Relaxed structures from a DFT study of Ga2Cl6 adsorbed on α-cristobalite SiO2(101) with 4.9 single silanols per nm²

They can include metastable forms and reference structures, such as a clean host or a free molecule. Learned potentials proposed many of the starting structures, and made any amorphous part.

A slab (Cl6Ga2H16O64Si32), relaxed in r2SCAN+rVV10 with the first 40 atoms held:
120
Lattice="12.8567 0 0 -2.0524 12.6918 0 0 0 29" pbc="T T F"
H 7.08 2.814 5
H 3.353 5.987 5
H -0.375 9.16 5
H 8.755 12.333 5
H 1.73 0.184 5.474
H 10.859 3.357 5.474
H 7.132 6.53 5.474
H 3.405 9.703 5.474
O 5.86 1.102 6.332
O 2.133 4.275 6.332
O 11.262 7.448 6.332
O 7.535 10.621 6.332
Si 6.589 2.542 6.355
Si 2.862 5.715 6.355
Si -0.866 8.888 6.355
Si 8.264 12.061 6.355
Si 2.254 0.294 6.843
O 9.267 0.518 6.773
Si 11.383 3.467 6.843
O 5.539 3.691 6.773
Si 7.656 6.64 6.843
O 1.812 6.864 6.773
Si 3.929 9.813 6.843
O 10.941 10.037 6.773
O 0 2.816 6.898
O 9.129 5.989 6.898
O 5.402 9.162 6.898
O 1.675 12.335 6.898
Si 5.232 0.017 7.345
O 2.383 1.84 7.29
Si 1.505 3.19 7.345
O 11.512 5.013 7.29
Si 10.634 6.363 7.345
O 7.785 8.186 7.29
Si 6.907 9.536 7.345
O 4.058 11.358 7.29
O 7.806 2.577 7.414
O 4.078 5.75 7.414
O 0.351 8.923 7.414
O 9.48 12.096 7.414
Si 5.376 4.893 7.84
Si 9.101 1.719 7.85
O 10.41 2.668 7.866
O 6.681 5.843 7.866
Si 1.651 8.067 7.856
O 2.955 9.02 7.862
Si 10.778 11.238 7.856
O -0.774 12.192 7.864
O 5.289 0.668 8.812
O 10.679 6.99 8.829
O 6.914 10.166 8.831
O 1.54 3.775 8.858
O 8.867 1.156 9.345
O 5.144 4.296 9.321
O 1.467 7.52 9.364
O 10.579 10.682 9.36
Si 4.633 0.328 10.232
O 9.272 5.293 10.238
O 1.813 11.601 10.155
O 0.11 2.107 10.301
Si 0.902 3.516 10.318
Si 10.049 6.715 10.287
O 5.553 8.467 10.294
Si 6.299 9.902 10.3
O 3.561 1.499 10.577
O 9.016 7.905 10.636
O -0.069 4.736 10.697
O 5.262 11.086 10.665
Si 5.72 4.486 10.817
Si 9.385 1.318 10.867
O 7.183 3.836 10.941
Si 1.98 7.689 10.894
Si 11.078 10.848 10.895
O 10.844 0.647 11.014
O 3.451 7.057 11.07
O -0.287 10.258 11.063
O 5.825 6.028 11.24
O 9.538 2.867 11.307
Si 8.699 4.25 11.337
O 2.085 9.248 11.331
Si 1.253 10.624 11.332
O -1.687 12.401 11.341
O 5.769 0.371 11.368
Si 12.354 1.071 11.387
O 11.218 6.724 11.4
Si 4.992 7.41 11.395
O 7.496 9.935 11.384
O 2.079 3.456 11.454
Si 3.453 2.664 11.672
O 8.363 0.54 11.848
O 4.699 3.661 11.785
Si -0.316 5.892 11.816
O 0.949 6.899 11.845
Si 8.786 9.04 11.771
O 10.075 10.019 11.848
Si 5.043 12.226 11.795
O 1.428 11.453 12.739
O 12.476 1.813 12.826
O 8.794 4.99 12.776
O 5.122 7.997 12.89
H 3.301 0.871 13.089
O 3.48 1.834 13.151
H 6.003 8.159 13.249
O 8.429 8.343 13.193
O 4.718 11.551 13.22
O -0.602 5.25 13.269
H 2.217 11.261 13.264
H 8.787 7.465 13.362
H 11.811 1.651 13.502
H -0.092 4.483 13.541
H 9.158 4.485 13.518
Cl 6.638 2.344 13.925
H 5.228 11.78 14.012
Ga 4.532 2.278 14.771
Cl 9.921 2.857 14.942
Cl 3.844 4.208 15.261
Ga 8.127 1.899 15.715
Cl 6.327 12.458 15.801
Cl 4.309 0.488 15.875
Cl 7.152 2.837 17.349

A slab (Cl6Ga2H16O64Si32), relaxed in r2SCAN+rVV10 with the first 40 atoms held:
120
Lattice="12.8567 0 0 -2.0524 12.6918 0 0 0 29" pbc="T T F"
H 7.08 2.814 5
H 3.353 5.987 5
H -0.375 9.16 5
H 8.755 12.333 5
H 1.73 0.184 5.474
H 10.859 3.357 5.474
H 7.132 6.53 5.474
H 3.405 9.703 5.474
O 5.86 1.102 6.332
O 2.133 4.275 6.332
O 11.262 7.448 6.332
O 7.535 10.621 6.332
Si 6.589 2.542 6.355
Si 2.862 5.715 6.355
Si -0.866 8.888 6.355
Si 8.264 12.061 6.355
Si 2.254 0.294 6.843
O 9.267 0.518 6.773
Si 11.383 3.467 6.843
O 5.539 3.691 6.773
Si 7.656 6.64 6.843
O 1.812 6.864 6.773
Si 3.929 9.813 6.843
O 10.941 10.037 6.773
O 0 2.816 6.898
O 9.129 5.989 6.898
O 5.402 9.162 6.898
O 1.675 12.335 6.898
Si 5.232 0.017 7.345
O 2.383 1.84 7.29
Si 1.505 3.19 7.345
O 11.512 5.013 7.29
Si 10.634 6.363 7.345
O 7.785 8.186 7.29
Si 6.907 9.536 7.345
O 4.058 11.358 7.29
O 7.806 2.577 7.414
O 4.078 5.75 7.414
O 0.351 8.923 7.414
O 9.48 12.096 7.414
Si 9.106 1.719 7.85
Si 1.653 8.07 7.841
O 10.407 2.678 7.864
Si 5.374 4.889 7.851
O 6.68 5.841 7.865
O 2.955 9.022 7.866
Si 10.776 11.24 7.852
O -0.773 12.188 7.864
O 5.269 0.632 8.837
O 1.557 3.838 8.819
O 6.916 10.162 8.833
O 10.66 6.957 8.852
O 8.928 1.139 9.343
O 5.145 4.3 9.337
O 1.456 7.495 9.334
O 10.551 10.686 9.351
O 0.173 2.075 10.179
Si 4.653 0.368 10.303
Si 0.916 3.507 10.252
O 9.178 5.322 10.286
Si 10.005 6.709 10.306
O 5.565 8.46 10.297
Si 6.308 9.899 10.306
O 1.796 11.655 10.281
O 3.626 1.569 10.65
O -0.163 4.666 10.609
O 9.05 7.942 10.682
O 5.272 11.076 10.686
Si 1.995 7.681 10.845
Si 9.436 1.333 10.868
Si 5.671 4.463 10.858
Si -1.753 10.841 10.866
O 7.128 3.783 11.009
O 3.455 7.037 11.024
O -0.288 10.178 10.967
O 10.921 0.731 11.063
Si 12.464 1.084 11.341
O 9.544 2.897 11.268
O 5.832 6.017 11.258
O 2.086 9.222 11.302
O -1.613 12.395 11.306
O 5.815 0.371 11.42
O 2.059 3.559 11.387
Si 8.64 4.232 11.354
O 11.18 6.632 11.434
Si 4.993 7.394 11.377
O 7.503 9.933 11.391
Si 1.225 10.591 11.356
Si -0.299 5.856 11.677
O 8.409 0.556 11.826
Si 3.378 2.7 11.779
O 0.934 6.867 11.765
Si 8.81 9.088 11.808
Si 5.101 12.229 11.824
O 4.642 3.705 11.851
O 10.1 10.062 11.859
O -0.214 1.867 12.768
O 8.793 4.944 12.808
O 1.341 11.302 12.811
O 5.06 8.002 12.875
H 0.643 1.763 13.205
O 3.007 2.022 13.208
H -0.45 4.141 13.202
O -0.292 5.102 13.183
O 8.467 8.443 13.251
O 5.02 11.639 13.315
H 3.451 1.201 13.447
H 5.897 8.018 13.352
H 4.494 10.863 13.534
H 8.509 4.466 13.59
H 1.444 10.728 13.58
H 9.098 7.842 13.657
Cl 2.595 5.988 14.266
Cl -0.571 7.761 14.781
Ga 0.425 5.884 14.895
Cl 2.955 9.576 14.99
Ga 3.348 7.618 15.825
Cl -0.031 4.242 16.145
Cl 5.406 7.157 16.102
Cl 1.945 7.123 17.377

A slab (Cl6Ga2H16O64Si32), relaxed in r2SCAN+rVV10 with the first 40 atoms held:
120
Lattice="12.8567 0 0 -2.0524 12.6918 0 0 0 29" pbc="T T F"
H 7.08 2.814 5
H 3.353 5.987 5
H -0.375 9.16 5
H 8.755 12.333 5
H 1.73 0.184 5.474
H 10.859 3.357 5.474
H 7.132 6.53 5.474
H 3.405 9.703 5.474
O 5.86 1.102 6.332
O 2.133 4.275 6.332
O 11.262 7.448 6.332
O 7.535 10.621 6.332
Si 6.589 2.542 6.355
Si 2.862 5.715 6.355
Si -0.866 8.888 6.355
Si 8.264 12.061 6.355
Si 2.254 0.294 6.843
O 9.267 0.518 6.773
Si 11.383 3.467 6.843
O 5.539 3.691 6.773
Si 7.656 6.64 6.843
O 1.812 6.864 6.773
Si 3.929 9.813 6.843
O 10.941 10.037 6.773
O 0 2.816 6.898
O 9.129 5.989 6.898
O 5.402 9.162 6.898
O 1.675 12.335 6.898
Si 5.232 0.017 7.345
O 2.383 1.84 7.29
Si 1.505 3.19 7.345
O 11.512 5.013 7.29
Si 10.634 6.363 7.345
O 7.785 8.186 7.29
Si 6.907 9.536 7.345
O 4.058 11.358 7.29
O 7.806 2.577 7.414
O 4.078 5.75 7.414
O 0.351 8.923 7.414
O 9.48 12.096 7.414
Si 9.108 1.72 7.849
Si 5.38 4.89 7.845
Si 1.652 8.066 7.849
O 10.407 2.677 7.862
O 6.675 5.856 7.865
O 2.956 9.02 7.865
Si 10.775 11.235 7.856
O -0.775 12.187 7.864
O 5.239 0.635 8.837
O 1.505 3.83 8.828
O 10.667 7.038 8.807
O 6.909 10.194 8.814
O 8.927 1.144 9.344
O 5.213 4.29 9.335
O 1.501 7.473 9.348
O 10.547 10.653 9.346
O 9.245 5.363 10.212
Si 4.609 0.442 10.313
O 0.168 2.153 10.334
Si 0.905 3.592 10.308
Si 10.017 6.783 10.254
Si 6.295 10.025 10.285
O 1.752 11.732 10.348
O 5.519 8.595 10.352
O 3.611 1.67 10.632
O 8.977 7.971 10.602
O 5.279 11.22 10.625
O -0.124 4.785 10.676
Si 5.746 4.504 10.846
Si 9.466 1.378 10.856
Si 1.963 7.709 10.879
Si 11.093 10.826 10.865
O -0.293 10.183 10.988
O 10.918 0.717 11.059
O 7.22 3.911 11.082
O 9.625 2.947 11.197
O 5.857 6.095 11.159
O 3.452 7.106 11.158
O 2.104 9.269 11.242
Si 8.764 4.301 11.343
Si 5.004 7.434 11.322
O 7.502 10.051 11.348
O -1.629 12.381 11.261
O 5.804 0.492 11.404
Si 12.455 1.072 11.409
O 2.111 3.665 11.382
O 11.187 6.805 11.364
Si 1.213 10.615 11.39
Si 8.757 9.112 11.729
O 8.399 0.669 11.84
Si 3.421 2.798 11.782
O 4.715 3.774 11.842
Si -0.361 5.948 11.783
O 0.931 6.928 11.839
Si 5.086 12.351 11.774
O 10.08 10.025 11.857
O 8.959 4.969 12.813
O 12.555 1.667 12.908
O 5.313 7.964 12.907
O 1.312 11.194 12.892
H 6.271 8.149 13.081
O 8.226 8.402 13.109
O 3.127 2.107 13.206
H 9.849 4.921 13.191
O -0.76 5.355 13.233
O 4.93 11.541 13.167
H 0.558 1.722 13.34
H 8.665 7.605 13.426
H 1.835 10.696 13.528
H -0.145 4.841 13.774
H 3.678 2.266 13.983
Cl 3.236 5.791 13.993
H 4.921 12.014 14
Ga 4.41 7.6 14.631
Cl 3.075 9.204 15.027
Cl 0.91 3.662 15.467
Cl 6.087 7.167 15.84
Cl 4.434 3.118 15.978
Ga 2.814 4.533 15.982
Cl 2.829 6.046 17.473

A slab (Cl6Ga2H16O64Si32), relaxed in r2SCAN+rVV10 with the first 40 atoms held:
120
Lattice="12.8567 0 0 -2.0524 12.6918 0 0 0 29" pbc="T T F"
H 7.08 2.814 5
H 3.353 5.987 5
H -0.375 9.16 5
H 8.755 12.333 5
H 1.73 0.184 5.474
H 10.859 3.357 5.474
H 7.132 6.53 5.474
H 3.405 9.703 5.474
O 5.86 1.102 6.332
O 2.133 4.275 6.332
O 11.262 7.448 6.332
O 7.535 10.621 6.332
Si 6.589 2.542 6.355
Si 2.862 5.715 6.355
Si -0.866 8.888 6.355
Si 8.264 12.061 6.355
Si 2.254 0.294 6.843
O 9.267 0.518 6.773
Si 11.383 3.467 6.843
O 5.539 3.691 6.773
Si 7.656 6.64 6.843
O 1.812 6.864 6.773
Si 3.929 9.813 6.843
O 10.941 10.037 6.773
O 0 2.816 6.898
O 9.129 5.989 6.898
O 5.402 9.162 6.898
O 1.675 12.335 6.898
Si 5.232 0.017 7.345
O 2.383 1.84 7.29
Si 1.505 3.19 7.345
O 11.512 5.013 7.29
Si 10.634 6.363 7.345
O 7.785 8.186 7.29
Si 6.907 9.536 7.345
O 4.058 11.358 7.29
O 7.806 2.577 7.414
O 4.078 5.75 7.414
O 0.351 8.923 7.414
O 9.48 12.096 7.414
Si 9.107 1.719 7.849
Si 1.653 8.066 7.849
Si 10.782 11.236 7.845
O 10.411 2.674 7.866
Si 5.373 4.889 7.856
O 6.68 5.841 7.864
O 2.953 9.023 7.862
O -0.78 12.201 7.865
O 5.267 0.69 8.807
O 1.506 3.847 8.815
O 10.641 6.983 8.837
O 6.906 10.178 8.826
O 8.955 1.128 9.348
O 5.146 4.307 9.347
O 1.474 7.491 9.345
O 10.614 10.636 9.334
O 1.784 11.713 10.212
Si 4.613 0.439 10.254
Si 0.891 3.68 10.285
O 9.205 5.387 10.344
Si 10.01 6.789 10.313
O 5.567 8.501 10.33
Si 6.304 9.94 10.306
O 0.112 2.252 10.354
O 3.576 1.63 10.598
O -0.122 4.877 10.624
O 9.012 8.016 10.634
O 5.276 11.134 10.674
Si -1.711 10.851 10.846
Si 9.416 1.364 10.88
Si 5.69 4.483 10.866
Si 2.01 7.728 10.857
O 7.161 3.84 10.993
O 3.462 7.067 11.064
O -0.238 10.258 11.084
O 10.904 0.76 11.16
O 9.557 2.924 11.242
O 2.169 9.298 11.195
O -1.6 12.442 11.157
Si 12.456 1.089 11.323
O 5.824 6.039 11.259
Si 1.306 10.65 11.343
O 5.781 0.459 11.366
O 2.097 3.705 11.351
Si 8.669 4.272 11.389
O 11.204 6.835 11.405
Si 5 7.423 11.408
O 7.511 10.013 11.379
Si 3.354 2.768 11.729
O 8.382 0.585 11.838
Si -0.315 6.007 11.775
O 0.941 7.021 11.84
Si 8.819 9.146 11.781
O 10.115 10.12 11.842
Si 5.038 12.295 11.783
O 4.676 3.684 11.858
O 1.501 11.319 12.813
O -0.092 1.617 12.908
O 8.775 4.856 12.889
O 5.105 8.02 12.906
H 0.864 1.805 13.081
O 2.827 2.054 13.108
O -0.467 5.199 13.168
O 8.514 8.465 13.208
H 2.389 11.269 13.193
O 4.643 11.7 13.233
H 5.967 8.08 13.334
H 3.264 1.254 13.419
H 9.298 4.357 13.525
H 5.258 11.185 13.773
H -0.433 5.67 14.003
H 9.079 8.6 13.98
Cl 8.643 12.125 13.99
Ga 11.863 1.246 14.632
Cl 10.525 2.848 15.026
Cl 6.307 10.01 15.475
Cl 0.686 0.816 15.838
Cl 9.831 9.452 15.983
Ga 8.217 10.873 15.981
Cl 8.238 12.394 17.465
